Relaxed structures: amorphous SiO2/HfO2 with an oxide layer of 50% Ho and 50% In

Each slab has the added oxide between SiO2 below and HfO2 above. Learned potentials melted, quenched and relaxed it. DFT then relaxed only its middle, for up to 12 steps.

A slab (Hf24Ho4In4O108Si24), relaxed in r2SCAN:
164
Lattice="10.5 0 0 0 10.5 0 0 0 29" pbc="T T F"
O 3.55 8.438 5.316
O 6.117 7.909 5.378
O 8.722 7.001 5.549
O 0.806 8.001 5.51
O 2.307 5.9 5.757
Si 2.321 7.546 5.938
O 5.354 0.035 5.975
O 6.654 5.325 6.018
Si 4.986 8.916 6.003
Si 7.18 6.887 6.108
O 6.625 2.439 6.38
Si 10.06 7.42 6.415
O 7.717 10.283 6.844
Si 6.469 0.862 6.9
O 0.992 3.598 6.951
Si 6.401 3.985 6.961
Si 1.484 5.181 7.006
O 0.138 6.085 7.175
O 4.889 4.062 7.53
O 9.618 8.591 7.466
O 7.299 7.582 7.594
O 2.421 7.739 7.553
O 4.834 8.659 7.609
Si 8.091 9.01 7.831
O 7.447 4.266 8.16
O 2.571 5.163 8.232
Si 1.266 2.675 8.286
O 0.709 1.144 8.398
Si 3.432 8.661 8.403
O 2.777 10.134 8.396
O 6.251 1.048 8.525
O 2.889 2.609 8.477
Si 3.678 4.028 8.597
Si 1.481 0.033 9.326
O 7.735 9.454 9.327
O 0.54 3.715 9.422
O 0.587 9.207 9.582
Si 7.337 4.654 9.725
O 3.883 7.933 9.739
Si 6.791 0.179 9.817
O 0.411 6.573 9.857
O 4.235 4.027 10.129
O 6.162 5.734 10.086
Si 10.452 5.028 10.215
O 8.817 5.103 10.193
O 6.85 3.385 10.613
Si 0.59 7.981 10.644
O 5.533 10.155 10.696
O 1.87 0.629 10.775
O 7.753 1.01 10.793
Si 5.028 5.096 11.125
Si 3.519 7.518 11.232
O 3.581 5.931 11.446
O 2.038 8.071 11.407
Si 7.482 2.332 11.683
O 0.353 4.906 11.769
O 10.121 8.282 11.909
O 4.676 8.135 12.197
Si 5.056 9.733 12.185
O 8.837 2.871 12.283
Si 2.201 0.608 12.384
O 5.636 5.009 12.588
O 3.7 10.496 12.576
O 6.417 1.994 12.868
O 2.235 2.107 12.938
Ho 1.993 4.182 13.023
In 9.077 4.707 13.017
O 1.195 10.073 13.195
Si 0.394 8.613 13.342
O 6.177 9.952 13.327
O 1.18 7.262 13.767
O 8.142 6.217 13.907
Si 6.427 0.902 14.086
O 0.123 3.861 14.148
Ho 5.848 6.393 14.395
O 9.777 8.94 14.505
O 3.339 4.911 14.608
O 7.701 0.937 15.042
O 5.102 1.162 14.991
O 4.08 7.981 15.138
In 2.417 6.687 15.372
In 9.151 7.094 15.529
O 6.07 4.604 15.647
O 7.044 7.827 15.747
Ho 9.533 0.189 15.794
Ho 4.221 3.059 15.766
Si 10.389 3.707 15.753
In 3.999 9.957 15.834
O 8.982 4.467 16.123
O 2.789 1.151 16.228
O 0.056 2.128 16.22
O 1.154 4.62 16.24
O 0.68 7.416 16.444
Hf 7.155 4.537 17.261
O 5.568 9.939 17.447
O 5.657 2.786 17.495
O 8.443 6.625 17.528
O 8.212 10.032 17.555
O 0.411 10.08 17.552
O 3.12 3.187 17.689
O 3.034 6.448 17.682
Hf 6.804 8.108 17.723
O 2.948 9.489 17.682
O 8.114 2.669 17.756
O 5.943 6.258 17.803
Hf 1.57 1.369 17.862
Hf 6.758 1.101 18.007
Hf 1.816 4.772 18.114
Hf 1.493 8.115 18.146
O 0.592 3.242 18.532
O 0.611 6.104 18.866
Hf 4.17 9.82 19.249
Hf 9.449 9.982 19.232
Hf 9.338 2.778 19.332
Hf 4.37 2.944 19.301
Hf 4.451 6.32 19.263
Hf 9.293 6.571 19.347
O 5.346 8.174 19.298
O 0.038 1.111 19.48
O 2.8 1.138 19.541
O 5.364 1.093 19.457
O 5.482 4.546 19.51
O 0.023 8.338 19.492
O 8.434 4.682 19.602
O 7.992 8.212 19.634
O 7.992 1.086 19.731
O 2.96 4.666 19.806
O 2.828 8.138 19.802
O 3.982 2.911 21.405
O 9.231 2.908 21.404
O 3.982 6.4 21.404
O 9.231 6.405 21.403
O 3.985 9.9 21.399
O 9.237 9.902 21.403
O 1.452 2.903 21.595
O 6.702 2.905 21.598
O 1.453 6.402 21.595
O 6.703 6.403 21.6
O 1.457 9.903 21.602
O 6.708 9.902 21.592
Hf 2.568 1.155 21.884
Hf 7.82 1.155 21.88
Hf 2.572 4.654 21.886
Hf 7.821 4.654 21.886
Hf 2.572 8.152 21.882
Hf 7.823 8.152 21.886
Hf 5.234 2.903 22.991
Hf 10.483 2.904 22.989
Hf 5.234 6.401 22.992
Hf 10.485 6.403 22.989
Hf 5.237 9.901 22.984
Hf 10.484 9.902 22.991
O 1.128 1.155 23.413
O 3.937 1.156 23.355
O 6.378 1.15 23.405
O 9.185 1.157 23.357
O 6.382 4.65 23.416
O 1.132 4.651 23.412
O 3.938 4.66 23.365
O 9.189 4.66 23.362
O 1.133 8.151 23.412
O 3.941 8.154 23.354
O 6.383 8.155 23.412
O 9.191 8.155 23.361

A slab (Hf24Ho4In4O108Si24), relaxed in r2SCAN:
164
Lattice="10.5 0 0 0 10.5 0 0 0 29" pbc="T T F"
O 10.174 3.996 5.249
O 0.719 6.55 5.317
O 10.313 9.225 5.41
O 9.475 1.37 5.641
O 7.575 3.194 5.551
O 2.319 4.42 5.628
O 6.128 1.006 5.727
O 4.923 3.544 5.902
Si 0.816 5 5.882
Si 9.132 2.937 5.958
Si 0.765 8.012 6.021
O 2.261 8.677 6.081
Si 6.217 2.586 6.228
O 4.152 6.164 6.17
Si 10.264 0.127 6.294
O 5.412 8.695 6.304
Si 3.755 4.588 6.401
O 3.888 0.28 6.481
O 1.303 0.606 6.51
Si 5.433 10.312 6.622
Si 2.505 10.096 6.883
Si 4.936 7.294 7.046
O 0.504 5.069 7.48
O 6.242 6.45 7.494
O 9.269 3.171 7.562
O 0.287 7.834 7.565
O 9.679 10.195 7.757
O 6.409 2.52 7.854
O 8.171 8.088 7.915
O 3.454 4.271 7.964
O 6.099 10.469 8.104
Si 9.75 4.507 8.347
Si 9.619 8.668 8.315
O 4.032 7.667 8.351
O 8.523 5.543 8.473
Si 7.463 6.754 8.486
O 2.544 9.824 8.475
Si 6.594 1.3 8.915
Si 3.154 8.62 9.344
Si 3.353 4.314 9.563
O 7.971 1.147 9.728
O 10.342 4.097 9.779
O 6.974 7.16 9.949
O 9.985 8.724 9.895
O 5.467 1.214 10.126
O 2.477 2.959 10.083
O 2.169 5.311 10.116
O 1.975 8.006 10.236
O 4.208 9.304 10.306
O 4.689 4.603 10.412
Si 1.232 4.049 10.558
Si 0.783 8.917 10.941
Si 5.093 10.39 11.029
O 1.34 10.428 11.148
Si 8.288 1.294 11.326
Si 6.641 7.779 11.417
O 6.371 9.427 11.432
O 8.83 2.844 11.492
Si 5.304 5.237 11.797
O 5.339 6.845 11.785
O 6.738 4.488 11.946
O 9.139 0.19 12.016
O 1.077 3.607 12.072
Ho 2.16 1.536 12.181
O 4.222 0.485 12.28
O 6.959 1.71 12.361
O 7.806 7.479 12.444
O 0.376 8.284 12.377
Si 7.604 3.266 12.514
In 9.071 8.925 13.049
O 4.484 4.869 13.146
O 3.595 2.569 13.888
O 8.371 3.538 13.888
Ho 0.079 3.638 14.005
In 5.231 0.937 14.06
O 1.031 1.697 14.152
Si 4.602 3.781 14.339
O 5.988 2.934 14.49
O 5.575 9.423 14.534
O 8.321 9.363 14.897
O 1.812 4.38 15.08
Si 6.862 9.521 15.544
In 2.368 2.311 15.695
O 3.815 0.721 15.803
Ho 7.816 2.616 15.83
O 4.337 4.442 15.796
Ho 2.975 9.153 15.789
O 1.356 7.495 15.896
O 6.669 0.631 16.019
O 9.682 3.821 16.01
O 4.088 7.38 15.987
Hf 2.662 5.874 16.061
O 6.651 8.713 16.96
O 1.521 9.611 17.429
O 1.184 2.334 17.484
O 6.373 2.64 17.524
O 1.265 5.575 17.548
Hf 5.086 0.831 17.639
Hf 0.142 7.601 17.592
O 9.003 2.149 17.732
O 3.834 2.49 17.721
O 6.352 5.801 17.657
O 9.384 9.238 17.727
O 4.144 9.416 17.716
O 9.284 5.993 17.759
Hf 5.179 7.511 17.842
Hf 10.309 4.07 17.868
O 3.755 5.79 17.859
In 10.466 0.556 18.057
Hf 5.154 4.189 18.095
O 6.648 0.459 18.932
O 1.402 7.631 19.147
Hf 7.811 5.918 19.199
Hf 7.932 9.263 19.188
Hf 2.655 9.424 19.208
Hf 2.474 2.341 19.276
Hf 7.698 2.292 19.26
Hf 2.399 5.784 19.343
O 6.63 7.684 19.343
O 1.316 4.026 19.48
O 6.597 4.106 19.532
O 1.44 0.604 19.569
O 3.971 0.67 19.576
O 9.098 4.058 19.563
O 3.908 7.625 19.635
O 3.875 4.114 19.728
O 9.136 7.593 19.734
O 9.064 0.568 19.752
O 2.757 2.358 21.343
O 8.008 2.36 21.348
O 2.748 5.844 21.346
O 7.998 5.844 21.348
O 2.755 9.348 21.345
O 8.007 9.348 21.346
O 0.031 2.35 21.538
O 5.282 2.353 21.541
O 0.025 5.846 21.543
O 5.274 5.852 21.547
O 0.032 9.345 21.535
O 5.277 9.349 21.542
Hf 4.167 0.603 21.83
Hf 9.418 0.597 21.828
Hf 4.161 4.101 21.833
Hf 9.408 4.097 21.834
Hf 4.161 7.599 21.834
Hf 9.413 7.595 21.831
Hf 1.499 2.349 22.926
Hf 6.75 2.352 22.931
Hf 1.494 5.845 22.93
Hf 6.745 5.85 22.934
Hf 1.498 9.345 22.926
Hf 6.748 9.349 22.928
O 2.789 0.601 23.294
O 8.041 0.602 23.295
O 2.785 4.098 23.304
O 8.035 4.101 23.309
O 2.786 7.597 23.301
O 8.038 7.597 23.299
O 0.35 0.595 23.353
O 5.601 0.601 23.356
O 0.344 4.096 23.36
O 5.594 4.101 23.362
O 0.346 7.598 23.358
O 5.596 7.604 23.363

A slab (Hf24Ho4In4O108Si24), relaxed in r2SCAN:
164
Lattice="10.5 0 0 0 10.5 0 0 0 29" pbc="T T F"
O 3.506 0.895 5.142
O 6.03 0.002 5.269
O 0.724 1.404 5.293
O 8.492 1.073 5.37
O 3.828 8.836 5.581
Si 4.524 10.298 5.805
Si 2.151 1.126 6.025
Si 9.848 1.529 6.15
O 1.508 7.546 6.143
Si 7.138 0.727 6.215
O 7.426 4.479 6.199
O 4.62 3.964 6.255
O 1.972 4.996 6.351
O 9.909 5.659 6.433
O 9.697 3.078 6.556
Si 2.565 8.672 6.625
O 1.912 10.171 6.747
O 6.497 2.115 6.786
Si 0.924 6.165 6.817
O 2.488 2.455 6.921
Si 6.124 3.7 6.857
Si 3.104 3.962 6.922
Si 8.919 4.444 6.904
O 4.598 0.019 7.443
O 7.571 10.186 7.399
O 9.974 0.565 7.463
O 3.237 8.404 8.1
Si 8.942 10.105 8.281
O 6.092 4.233 8.401
O 3.309 4.565 8.387
O 0.801 6.593 8.386
O 8.658 4.427 8.523
O 9.435 8.549 8.515
Si 4.135 9.627 8.728
Si 7.297 4.72 9.37
Si 0.084 7.731 9.356
O 3.215 0.12 9.529
O 5.399 9.004 9.456
O 8.794 0.332 9.708
O 7.159 6.282 9.913
Si 3.237 3.996 10.007
O 1.111 8.764 10.105
O 3.62 2.419 10.523
O 1.674 4.151 10.534
O 9.62 7.121 10.534
O 0.245 1.969 10.599
O 7.195 3.902 10.781
O 4.211 4.945 10.813
Si 3.621 0.828 10.911
Si 8.058 7.287 10.92
Si 9.561 0.92 10.987
O 7.387 8.789 10.991
Si 5.732 9.115 11.038
O 5.056 0.121 11.416
Si 0.592 3.34 11.414
O 9.652 4.095 11.626
Si 1.238 9.535 11.569
O 2.378 0.218 11.81
O 8.46 1.746 11.843
O 10.273 10.234 11.837
Si 8.228 3.355 11.944
O 5.101 7.909 11.854
Ho 5.6 5.855 12.006
O 7.805 6.617 12.377
O 1.467 8.41 12.679
O 1.053 3.036 12.945
O 7.528 3.677 13.348
O 4.567 6.108 13.887
O 3.438 2.833 14.133
Si 1.866 2.627 14.288
In 8.396 7.301 14.255
O 10.386 6.599 14.517
Hf 1.736 7.732 14.496
O 6.376 8.189 14.567
O 1.52 1.139 14.825
Si 4.963 7.436 14.782
O 3.718 8.459 14.792
O 8.425 1.345 15.18
O 5.456 0.636 15.335
Hf 7.521 3.115 15.296
O 7.474 5.721 15.313
O 8.918 9.032 15.292
Ho 3.774 4.587 15.381
In 7.111 10.099 15.534
O 1.517 3.66 15.567
Ho 3.502 0.199 15.684
O 2.163 6.164 15.707
O 1.383 9.127 15.741
Ho 10.274 0.256 15.82
O 5.62 3.541 15.868
Hf 0.283 5.324 16.028
O 9.178 3.925 16.139
O 5.105 6.582 16.241
Si 6.642 6.121 16.619
O 10.475 6.854 17.448
O 3.599 1.846 17.451
O 7.335 2.422 17.506
O 0.25 1.811 17.645
O 7.293 7.218 17.594
O 3.453 9.641 17.62
O 7.576 10.01 17.605
O 3.637 4.409 17.709
O 6.655 4.913 17.732
O 0.061 9.706 17.802
Hf 5.404 3.096 17.91
O 0.404 4.377 17.939
In 1.781 8.405 17.858
In 8.927 8.383 18.019
Hf 9.127 3.055 18.118
Hf 2.009 2.968 18.157
O 2.046 6.737 19.096
O 5.47 1.519 19.177
Hf 3.782 0.234 19.271
Hf 7.163 0.353 19.344
Hf 0.196 0.424 19.41
Hf 3.747 5.624 19.409
Hf 0.16 5.798 19.372
O 2.011 1.528 19.521
O 8.942 1.573 19.494
Hf 7.077 5.967 19.459
O 5.304 6.806 19.498
O 8.95 6.865 19.599
O 8.925 4.339 19.673
O 2.029 4.224 19.831
O 5.394 4.196 19.768
O 1.892 9.519 19.8
O 5.472 9.646 19.843
O 8.934 9.576 19.863
O 0.194 0.166 21.46
O 3.69 0.164 21.464
O 7.193 0.165 21.466
O 0.196 5.415 21.456
O 3.681 5.416 21.457
O 7.186 5.415 21.452
O 7.19 8.139 21.649
O 0.195 2.889 21.659
O 3.692 2.888 21.657
O 7.197 2.89 21.654
O 0.189 8.14 21.652
O 3.688 8.14 21.658
Hf 1.943 4.006 21.945
Hf 5.443 4.005 21.938
Hf 8.946 4.004 21.941
Hf 1.939 9.257 21.945
Hf 5.44 9.257 21.948
Hf 8.941 9.257 21.944
Hf 0.195 1.418 23.048
Hf 3.694 1.419 23.048
Hf 7.195 1.422 23.048
Hf 0.189 6.671 23.042
Hf 3.686 6.667 23.042
Hf 7.188 6.669 23.037
O 1.942 0.126 23.42
O 5.443 0.127 23.421
O 8.948 0.126 23.418
O 1.939 5.377 23.419
O 5.436 5.376 23.407
O 8.939 5.378 23.408
O 1.946 2.568 23.475
O 5.446 2.569 23.468
O 8.944 2.569 23.475
O 1.935 7.819 23.471
O 5.441 7.816 23.47
O 8.936 7.819 23.469

A slab (Hf24Ho4In4O108Si24), relaxed in r2SCAN:
164
Lattice="10.5 0 0 0 10.5 0 0 0 29" pbc="T T F"
O 3.889 1.062 5.443
O 4.682 3.587 5.359
O 5.248 6.187 5.437
O 7.399 4.626 5.471
O 4.439 8.883 5.533
O 2.062 2.992 5.796
O 0.279 1.008 5.876
Si 5.783 4.693 5.854
O 9.86 3.636 6.047
Si 3.622 2.554 6.082
O 8.658 9.953 6.132
O 9.553 6.292 6.205
Si 5.192 7.603 6.231
Si 4.602 10.347 6.24
O 6.201 0.14 6.408
Si 0.587 2.57 6.368
Si 8.778 4.847 6.371
O 6.732 8.081 6.508
O 0.325 8.695 6.643
Si 10.162 10.208 6.673
Si 7.301 9.563 6.911
Si 10.303 7.266 7.297
O 5.727 4.439 7.447
O 4.367 7.405 7.602
O 3.867 2.398 7.702
O 4.069 10.345 7.786
O 8.222 4.952 7.918
O 1.017 6.368 7.913
O 0.714 2.523 7.983
O 10.142 0.188 8.227
O 9.318 7.638 8.541
O 7.586 9.566 8.513
Si 6.739 4.906 8.604
Si 4.22 1.172 8.728
Si 10.347 1.604 8.994
O 8.881 2.265 9.146
Si 4.479 6.776 9.075
O 3.168 5.846 9.312
O 5.905 6.062 9.311
Si 1.618 6.368 9.432
O 5.59 1.463 9.546
Si 8.473 8.647 9.51
O 3.072 1.088 9.85
O 7.118 4.063 9.976
O 1.657 7.817 10.174
O 4.575 7.939 10.193
O 0.611 5.468 10.31
O 0.507 1.213 10.399
Si 8.302 3.009 10.446
O 7.634 7.7 10.517
O 9.212 9.666 10.534
O 1.81 3.316 10.656
Si 1.99 1.717 10.843
Si 5.84 1.717 11.155
O 9.561 3.618 11.243
Si 0.604 4.221 11.324
O 7.433 2.011 11.374
O 5.008 3.043 11.755
Si 4.517 7.772 11.811
Si 1.737 8.068 11.805
O 5.247 0.58 12.089
Si 7.416 7.573 12.128
Si 9.63 9.648 12.098
In 5.826 4.831 12.214
O 4.258 6.179 12.18
O 0.677 9.208 12.19
O 3.225 8.639 12.254
O 2.223 1.309 12.369
O 7.408 6.01 12.529
O 5.936 8.215 12.49
O 1.461 6.756 12.616
O 8.606 8.494 12.821
O 0.92 4.179 12.896
O 9.521 0.398 13.08
Hf 4.058 1.521 13.463
In 2.52 5.412 13.69
Ho 0.458 2.025 13.855
O 2.677 2.847 14.379
O 5.335 2.527 14.646
O 3.815 0.088 14.756
O 9.244 3.021 14.857
O 4.241 5.213 14.957
O 7.149 0.176 15.084
Ho 9.011 9.539 15.076
O 9.299 5.907 15.177
O 0.552 0.521 15.372
O 0.383 8.327 15.43
In 5.556 9.361 15.426
In 2.144 9.454 15.417
O 1.929 6.025 15.543
O 3.838 8.103 15.595
Si 9.108 4.384 15.712
O 7.074 7.875 15.695
Hf 3.88 3.462 15.855
Ho 7.18 2.095 16.074
O 7.57 4.409 16.276
Hf 0.301 6.613 16.447
Hf 3.623 6.507 16.86
O 10.134 4.467 17.015
Hf 7.378 6.441 16.979
O 2.532 2.201 17.114
O 9.141 9.868 17.229
O 5.342 2.666 17.29
O 3.014 4.601 17.328
O 5.513 5.657 17.437
O 5.446 10.287 17.377
O 2.347 10.117 17.471
Ho 0.249 0.859 17.569
O 8.774 2.181 17.682
O 9.264 7.086 17.777
O 1.757 7.242 17.812
Hf 3.933 1.071 17.972
O 4.122 7.831 18.445
O 7.059 7.678 18.593
Hf 9.423 3.663 18.875
Hf 5.468 4.073 18.886
Hf 8.935 8.823 18.868
Hf 2.194 3.651 18.953
Hf 2.305 8.766 18.961
Hf 5.695 9.037 18.989
O 0.563 2.39 19.051
O 7.459 4.572 19.269
O 0.385 9.713 19.292
O 3.922 2.475 19.365
O 0.54 4.889 19.457
O 7.435 10.076 19.482
O 3.895 10.168 19.505
O 3.889 5.039 19.551
O 2.185 3.677 21.088
O 5.683 3.676 21.087
O 9.179 3.678 21.09
O 2.194 8.927 21.084
O 5.695 8.926 21.089
O 9.19 8.928 21.085
O 2.187 0.956 21.278
O 5.688 0.955 21.285
O 9.187 0.959 21.282
O 2.188 6.205 21.282
O 5.69 6.206 21.284
O 9.189 6.206 21.283
Hf 0.437 5.092 21.571
Hf 3.938 5.092 21.569
Hf 7.437 5.091 21.572
Hf 0.437 10.343 21.564
Hf 3.937 10.342 21.568
Hf 7.438 10.342 21.571
Hf 2.184 2.428 22.671
Hf 5.684 2.43 22.673
Hf 9.184 2.428 22.675
Hf 2.191 7.68 22.67
Hf 5.692 7.679 22.674
Hf 9.191 7.679 22.672
O 0.43 3.724 23.044
O 3.933 3.727 23.045
O 7.428 3.724 23.048
O 0.44 8.975 23.037
O 3.942 8.978 23.045
O 7.443 8.975 23.047
O 0.437 1.281 23.095
O 3.932 1.284 23.094
O 7.436 1.281 23.099
O 0.441 6.533 23.098
O 3.94 6.536 23.094
O 7.442 6.532 23.099

A slab (Hf24Ho4In4O108Si24), relaxed in r2SCAN:
164
Lattice="10.5 0 0 0 10.5 0 0 0 29" pbc="T T F"
O 6.337 0.711 5.228
O 6.951 3.549 5.158
O 4.456 2.57 5.529
O 8.089 6.135 5.484
O 9.718 8.455 5.541
Si 6.037 2.273 5.67
O 7.079 8.586 5.71
O 1.895 8.942 5.692
O 0.237 0.528 5.835
Si 7.242 4.876 6.131
Si 8.378 7.651 6.076
Si 0.393 9.435 6.134
Si 6.135 9.835 6.15
O 2.039 2.406 6.165
O 3.613 6.975 6.22
O 4.548 9.423 6.2
O 5.799 5.492 6.524
Si 3.227 8.515 6.548
Si 0.662 1.818 6.741
O 9.952 2.892 6.656
Si 3.451 2.865 6.785
O 3.433 4.455 7.067
Si 4.321 5.8 7.09
O 6.229 2.314 7.268
O 8.01 4.345 7.475
O 6.647 10.227 7.647
O 8.595 7.397 7.663
O 0.296 9.447 7.747
Si 8.977 3.139 7.939
O 2.76 8.645 8.121
O 3.767 2.085 8.202
Si 6.831 1.205 8.268
O 0.946 1.65 8.352
O 8.358 1.677 8.37
O 4.397 6.359 8.587
Si 1.286 8.733 8.809
O 0.512 7.299 8.986
O 6.411 7.749 9.131
Si 8.016 7.652 9.149
O 9.875 3.535 9.221
O 5.988 1.281 9.613
Si 4.418 1.773 9.672
Si 0.461 2.395 9.71
Si 5.058 7.207 9.819
O 8.704 6.368 9.915
O 8.453 8.951 10.071
O 1.593 9.412 10.206
O 3.666 0.487 10.288
Si 10.281 6.637 10.292
O 1.699 3.166 10.43
O 4.1 8.339 10.505
O 4.49 3.045 10.619
O 10.313 1.396 10.77
O 0.558 5.395 10.875
Si 3.083 9.612 10.861
O 5.655 6.265 11.077
O 10.178 7.711 11.503
Si 1.507 4.307 11.564
Si 8.871 8.66 11.645
O 2.88 4.98 12.135
Ho 4.873 4.191 12.23
O 7.582 7.83 12.315
O 2.649 9.784 12.395
Si 6.589 6.566 12.461
O 9.373 9.925 12.515
In 9.492 1.596 12.56
O 7.363 5.103 12.681
O 0.883 3.748 12.969
O 7.887 2.593 13.269
Hf 0.997 9.833 13.487
O 5.436 6.477 13.577
O 3.866 3.166 13.877
Si 7.719 4.057 13.94
O 0.308 8.016 13.966
O 0.231 1.087 14.208
Hf 2.362 4.477 14.261
O 2.447 6.454 14.546
O 9.033 4.39 14.81
O 6.379 4.037 14.9
Si 1.539 7.713 14.98
O 2.203 9.207 15.008
In 5.473 6 15.602
O 4.767 0.33 15.684
Ho 4.865 2.505 15.753
Ho 9.918 2.49 15.858
O 1.154 4.118 15.858
O 3.819 4.531 16.041
O 7.606 6.801 16.028
O 5.157 8.009 16.228
Ho 9.611 5.866 16.354
O 0.837 7.406 16.403
O 8.216 1.332 16.499
Si 4.643 9.509 16.546
Hf 2.416 4.384 17.541
O 3.35 2.33 17.585
O 9.212 3.918 17.554
O 3.37 9.495 17.623
O 0.654 2.129 17.699
Hf 7.027 7.705 17.717
O 5.9 5.805 17.835
O 3.244 6.253 17.839
O 5.822 9.695 17.787
O 6.077 2.495 17.891
Hf 7.325 0.68 18.061
O 0.809 5.736 18.086
O 0.907 9.554 18.084
O 8.257 9.237 18.237
Hf 2.007 0.733 18.268
Hf 1.789 7.67 18.26
In 7.308 4.286 18.411
O 8.558 6.503 18.417
O 3.49 4.21 19.333
O 8.72 1.072 19.398
Hf 4.651 2.488 19.423
Hf 10.013 2.624 19.423
Hf 4.543 6.022 19.433
Hf 4.605 9.487 19.545
In 9.857 9.653 19.485
Hf 9.973 5.704 19.59
O 3.468 0.728 19.664
O 5.959 7.742 19.721
O 3.348 7.858 19.724
O 5.982 0.703 19.916
O 0.476 7.635 19.88
O 0.81 0.896 19.954
O 0.798 4.117 19.985
O 8.688 4.136 20
O 5.877 4.238 19.984
O 4.814 2.48 21.603
O 10.066 2.48 21.596
O 4.815 5.979 21.603
O 10.066 5.98 21.597
O 4.816 9.479 21.602
O 10.066 9.479 21.598
O 2.093 2.475 21.798
O 7.341 2.475 21.798
O 2.093 5.975 21.796
O 7.342 5.976 21.797
O 2.094 9.475 21.794
O 7.343 9.474 21.798
Hf 0.981 0.725 22.081
Hf 6.23 0.724 22.087
Hf 0.98 4.225 22.081
Hf 6.229 4.225 22.087
Hf 0.98 7.725 22.08
Hf 6.229 7.725 22.087
Hf 3.566 2.474 23.187
Hf 8.818 2.474 23.182
Hf 3.565 5.974 23.187
Hf 8.817 5.975 23.183
Hf 3.565 9.473 23.185
Hf 8.818 9.473 23.184
O 2.421 0.724 23.609
O 4.861 0.727 23.559
O 7.673 0.724 23.61
O 10.113 0.728 23.554
O 2.42 4.226 23.609
O 4.861 4.227 23.561
O 7.672 4.225 23.609
O 10.113 4.226 23.553
O 2.42 7.724 23.608
O 4.861 7.728 23.56
O 7.672 7.724 23.611
O 10.113 7.727 23.555

A slab (Hf24Ho4In4O108Si24), relaxed in r2SCAN:
164
Lattice="10.5 0 0 0 10.5 0 0 0 29" pbc="T T F"
O 7.549 8.555 5.166
O 9.002 6.321 5.347
O 10.416 8.448 5.303
O 5.518 10.246 5.51
O 6.22 2.295 5.698
Si 8.935 7.883 5.707
O 3.552 1.296 5.807
O 8.865 1.651 5.891
O 2.268 9.375 5.919
O 0.997 1.225 6.036
O 2.024 6.709 5.96
O 0.493 4.634 6.106
Si 5.123 1.172 6.188
O 8.237 4.099 6.157
Si 1.264 8.144 6.206
Si 6.49 9.203 6.245
Si 2.34 0.419 6.442
Si 7.66 2.62 6.41
Si 9.44 5.14 6.375
Si 1.809 5.321 6.826
Si 10.136 1.412 6.861
O 3.163 4.462 7.128
O 5.609 8.139 7.1
O 8.773 8.165 7.316
O 7.305 10.165 7.293
O 9.89 0.076 7.739
O 5.156 1.197 7.826
O 0.75 8.021 7.756
O 10.246 2.674 7.889
O 9.471 5.821 7.853
O 7.465 2.416 8.014
Si 8.641 9.618 8.018
O 2.434 0.303 8.051
O 1.423 5.681 8.379
O 5.323 3.706 8.526
Si 4.047 4.688 8.52
O 4.529 6.225 8.532
Si 0.167 6.698 8.552
Si 5.025 7.752 8.576
Si 6.013 2.256 8.723
O 3.753 8.69 8.993
Si 2.869 9.99 9.411
Si 10.228 2.826 9.568
O 8.328 9.487 9.604
O 6.233 7.878 9.661
O 3.342 4.388 9.921
O 1.294 2.792 10.023
O 9.641 4.284 10.034
O 10.276 6.86 10.076
O 6.244 1.672 10.169
O 3.881 0.44 10.258
O 1.646 9.588 10.402
O 9.428 1.787 10.527
Si 7.169 8.855 10.534
Si 2.178 3.849 10.874
Si 5.259 0.715 11.013
Si 10.253 5.46 10.954
O 6.138 9.868 11.321
O 1.252 5.077 11.385
O 7.902 8.139 11.794
Si 1.162 9.582 12.002
Si 9.585 1.511 12.172
O 2.837 3.212 12.18
O 9.381 5.935 12.22
O 0.24 0.379 12.271
O 4.933 1.634 12.267
O 0.11 8.325 12.286
Si 9.251 7.521 12.571
O 8.212 0.99 12.885
O 10.143 2.831 12.968
O 2.421 9.529 12.976
Si 3.916 2.55 13.152
O 4.965 3.532 13.921
Ho 6.755 8.959 13.927
In 6.706 1.977 14.099
O 8.674 7.598 14.064
O 5.661 0.183 14.187
O 3.264 1.773 14.384
O 4.972 8.122 14.65
Ho 3.619 10.021 14.675
O 8.076 3.287 14.901
Hf 9.933 3.342 14.891
O 10.456 5.216 15.574
O 10.469 1.679 15.912
Hf 4.213 3.328 15.943
In 9.324 6.982 15.924
O 7.667 9.389 15.867
O 2.76 4.886 15.982
Ho 4.049 6.766 16.022
O 5.878 2.062 16.077
O 5.493 5.111 16.238
O 10.461 8.738 16.153
In 9.384 10.486 16.155
O 2.764 8.726 16.307
O 2.774 2.147 16.808
Hf 1.283 5.152 17.355
O 7.892 6.719 17.454
O 10.343 3.6 17.675
Hf 1.39 8.527 17.698
O 0.087 6.834 17.803
O 5.269 7.165 17.845
Ho 6.726 8.835 17.768
O 5.242 10.496 17.832
Hf 6.372 1.76 17.934
Hf 1.236 1.978 17.932
O 4.998 3.418 17.943
O 2.602 6.639 18.049
O 0.494 10.48 18.017
O 8.117 0.557 18.052
Hf 6.373 5.173 18.068
O 7.573 3.39 18.269
O 2.016 3.887 18.711
O 2.822 8.935 19.18
O 8.182 8.742 19.331
O 2.632 1.392 19.393
Hf 9.243 3.737 19.404
Hf 9.193 6.949 19.371
Hf 4.028 7.209 19.428
Hf 9.497 10.345 19.442
In 3.748 3.287 19.54
Hf 4.062 10.492 19.456
O 7.921 5.406 19.628
O 10.203 1.837 19.808
O 5.052 5.358 19.766
O 5.408 1.671 19.89
O 10.468 5.29 19.914
O 0.122 8.652 19.867
O 5.295 8.762 19.94
O 4.095 0.009 21.549
O 9.345 0.008 21.541
O 9.342 3.516 21.541
O 9.342 7.008 21.541
O 4.09 3.513 21.551
O 4.091 7.01 21.55
O 1.372 0.005 21.74
O 6.62 0.007 21.742
O 1.37 3.504 21.743
O 6.617 3.508 21.746
O 1.37 7.004 21.745
O 6.619 7.007 21.746
Hf 0.26 1.754 22.025
Hf 5.507 1.757 22.035
Hf 0.256 5.255 22.028
Hf 5.505 5.258 22.036
Hf 0.259 8.753 22.026
Hf 5.508 8.758 22.034
Hf 2.842 0.003 23.132
Hf 8.096 0.006 23.126
Hf 2.84 3.503 23.135
Hf 8.094 3.508 23.128
Hf 2.842 7.003 23.135
Hf 8.095 7.006 23.13
O 4.138 1.757 23.506
O 9.389 1.759 23.495
O 4.135 5.258 23.509
O 9.388 5.26 23.502
O 4.137 8.756 23.506
O 9.39 8.756 23.497
O 1.695 1.752 23.556
O 6.95 1.756 23.556
O 1.694 5.252 23.558
O 6.948 5.257 23.559
O 1.695 8.755 23.556
O 6.949 8.759 23.557
